Relaxed surfaces of MgCd3S4 (P-43m)

Miller indices refer to the conventional cell with roughly a = 5.8 Å. A slab's termination, or an adsorbate's site, needn't be the most stable one. Unless it was free, the lattice is the bulk crystal's, which may come from another functional.

A (331) slab (24 Cd, 8 Mg and 32 S atoms), relaxed in r2SCAN with the first 27 atoms held:
64
Lattice="8.2343 0 0 4.1172 17.9463 0 0 0 24.125" pbc="T T F"
S 2.112 3.343 9.931
S 6.122 3.343 9.931
S 4.117 12.23 9.965
Mg 4.117 4.723 10.256
Cd 8.234 4.723 10.256
Cd 6.176 13.696 10.256
Cd 10.293 13.696 10.256
S 8.234 17.922 11.197
S 2.112 9.01 11.267
S 6.122 9.01 11.267
S 4.117 17.897 11.301
Cd 2.059 1.417 11.592
Cd 6.176 1.417 11.592
Mg 4.117 10.39 11.592
Cd 8.234 10.39 11.592
S 4.117 5.643 12.533
S 8.234 5.618 12.637
S 6.122 14.677 12.602
S 10.346 14.677 12.602
Cd 2.059 7.084 12.928
Cd 6.176 7.084 12.928
Mg 4.117 16.057 12.928
Cd 8.234 16.057 12.928
S 2.005 2.398 13.938
S 6.229 2.398 13.938
S 4.117 11.31 13.869
S 8.234 11.286 13.973
S 8.234 0.853 7.083
S 4.117 0.728 7.209
S 6.256 9.887 7.172
S 10.213 9.887 7.172
Cd 2.065 1.801 7.93
Cd 6.169 1.801 7.93
Cd 4.117 10.767 7.885
Mg 8.234 10.888 7.957
S 8.234 6.478 8.539
S 6.233 15.519 8.616
S 10.235 15.519 8.616
S 4.117 6.49 8.684
Cd 2.055 7.847 8.658
Cd 6.179 7.847 8.658
Cd 4.117 16.799 8.653
Mg 8.234 16.817 8.785
S 8.234 12.255 9.966
Mg 8.234 3.776 14.247
Cd 4.117 3.81 14.264
Cd 6.184 12.774 14.259
Cd 10.284 12.774 14.259
Cd 2.046 0.264 15.061
Cd 6.188 0.264 15.061
Cd 4.117 9.216 15.064
Mg 8.234 9.229 15.079
S 4.117 16.846 15.345
S 2.008 7.997 15.488
S 6.226 7.997 15.488
S 8.234 16.922 15.509
Cd 2.051 5.68 16.44
Cd 6.183 5.68 16.44
Cd 4.117 14.573 16.484
Mg 8.234 14.698 16.462
S 8.234 4.383 16.63
S 6.253 13.456 16.745
S 10.216 13.456 16.745
S 4.117 4.435 16.764
